Relaxed crystal structures

AgI (P63mc), relaxed in r2SCAN:
{"group": "P6_3mc", "cell": {"a": 4.651, "c": 7.596}, "sites": [["Ag", "2b", "1/3", "2/3", 0], ["I", "2b", "1/3", "2/3", 0.3752]]}

CsAgCl2 (Cmcm), relaxed in r2SCAN:
{"group": "Cmcm", "cell": {"a": 4.413, "b": 19.302, "c": 5.647}, "sites": [["Cs", "4c", 0, 0.9158, 0.25], ["Ag", "4c", 0, 0.7006, 0.25], ["Cl", "4c", 0, 0.5692, 0.25], ["Cl", "4c", 0, 0.2753, 0.25]]}

Cs3AgCl4 (I-43m), relaxed in r2SCAN:
{"group": "I-43m", "cell": {"a": 8.191}, "sites": [["Ag", "2a", 0, 0, 0], ["Cs", "6b", 0, 0.5, 0.5], ["Cl", "8c", 0.1878, 0.1878, 0.1878]]}

Cs2LiAgCl4 (I-42d), relaxed in r2SCAN:
{"group": "I-42d", "cell": {"a": 5.862, "c": 27.195}, "sites": [["Ag", "4a", 0, 0, 0], ["Li", "4b", 0, 0, 0.5], ["Cs", "8d", 0.7592, 0.25, 0.125], ["Cl", "16e", 0.2668, 0.2617, 0.0519]]}

Rb2LiAgCl4 (I-42d), relaxed in r2SCAN:
{"group": "I-42d", "cell": {"a": 5.635, "c": 27.004}, "sites": [["Ag", "4a", 0, 0, 0], ["Li", "4b", 0, 0, 0.5], ["Rb", "8d", 0.7581, 0.25, 0.125], ["Cl", "16e", 0.2663, 0.2635, 0.0557]]}

Li4AgCl5 (I-4), relaxed in r2SCAN:
{"group": "I-4", "cell": {"a": 8.773, "c": 5.587}, "sites": [["Ag", "2a", 0, 0, 0], ["Li", "8g", 0.1954, 0.4009, -0.0004], ["Cl", "8g", 0.1084, 0.213, 0.2718], ["Cl", "2d", 0, 0.5, 0.75]]}

Li4AgCl5 (P21), relaxed in r2SCAN:
{"group": "P2_1", "cell": {"a": 6.839, "b": 6.358, "c": 10.476, "beta": 109.11}, "sites": [["Ag", "2a", 0.2676, 0, 0.1998], ["Li", "2a", 0.4653, -0.0003, 0.6024], ["Li", "2a", 0.6657, 0.0009, 0.0012], ["Li", "2a", 0.8689, 0.0004, 0.4048], ["Li", "2a", 0.0703, 0.0005, 0.7926], ["Cl", "2a", 0.261, 0.4101, 0.1978], ["Cl", "2a", 0.4486, 0.3709, 0.5836], ["Cl", "2a", 0.6656, 0.3715, 0.0167], ["Cl", "2a", 0.8639, 0.374, 0.4028], ["Cl", "2a", 0.0922, 0.3723, 0.7974]]}

Li4AgCl5 (I4/m), relaxed in r2SCAN:
{"group": "I4/m", "cell": {"a": 8.287, "c": 5.237}, "sites": [["Ag", "2a", 0, 0, 0], ["Li", "8h", 0.1962, 0.3949, 0], ["Cl", "2b", 0, 0, 0.5], ["Cl", "8h", 0.3145, 0.1107, 0]]}
